PbGaAlTe4 (P4/nbm)

PbGaAlTe4 was modelled from SrGaAlS4 (P4/nbm; itself a constructed crystal) by replacing Sr by Pb, then replacing S by Te.

How was it computed?
The geometry is from HSE06 (our DFT code, 420 eV cutoff) under symmetry constraints. Values from r2SCAN (our DFT code) and the machine-learned potential MACE-MPA-0 follow a separate relaxation.

Computing times, on virtual CPUs of a shared AMD EPYC server
Method | k-points | One run
HSE06 (our DFT code) | 4×4×4 | 54 s on 8 CPUs
r2SCAN (our DFT code) | 4×4×4 | 1.9 min on 1 CPU
revTPSS (VASP) | 4×4×4 | not given
mTASK (VASP) | 4×4×4 | not given
B3LYP (our DFT code) | 3×3×3 | 49 s on 4 CPUs
MACE-MPA-0 | n/a | under 1 s on 1 CPU
One run is the wall time to compute the 14-atom cell from scratch, at fixed geometry with those k-points, plus any analysis of its bands, orbitals and charges, which differs between methods. Semilocal runs correct the energies, forces and stresses of B3LYP (our DFT code) for a coarse k-mesh, and a single run's time leaves them out.

Spin-orbit coupling is left out of the properties listed below, though the crystal holds Pb and Te.

What does the calculation predict?
Property | Method and value
Band gap (eV) | HSE06 gives 0.87, r2SCAN gives 0.61
Formation energy (eV/atom) | HSE06 gives −0.489, r2SCAN gives −0.478, MACE-MPA-0 gives −0.405
Volume per atom (Å³) | HSE06 gives 32.29, r2SCAN gives 32.73, MACE-MPA-0 gives 33.41
Bulk modulus (GPa) | MACE-MPA-0 gives 26

In HSE06 the gap is indirect. Local-orbital LDA in the program CP2K disagrees on the band gap, giving 0.06 eV. LDA in the program GPAW disagrees on the band gap, giving 0.15 eV.

What is known of its stability?
At 0 K, HSE06 finds a vibration that is very soft or unstable, though PBEsol in our DFT code finds no imaginary vibration at the zone centre.

Where are the atoms?
The crystal is tetragonal (P4/nbm). Its primitive cell in extended XYZ format, in Å:
14
Lattice="8.1973 0 0 0 8.1973 0 0 0 6.7267" pbc="T T T"
Al 4.099 0 0
Al 0 4.099 0
Te 6.758 5.538 1.651
Te 5.538 6.758 5.076
Te 2.66 6.758 1.651
Te 1.439 5.538 5.076
Te 1.439 2.66 1.651
Te 2.66 1.439 5.076
Te 5.538 1.439 1.651
Te 6.758 2.66 5.076
Ga 4.099 0 3.363
Ga 0 4.099 3.363
Pb 0 0 0
Pb 4.099 4.099 0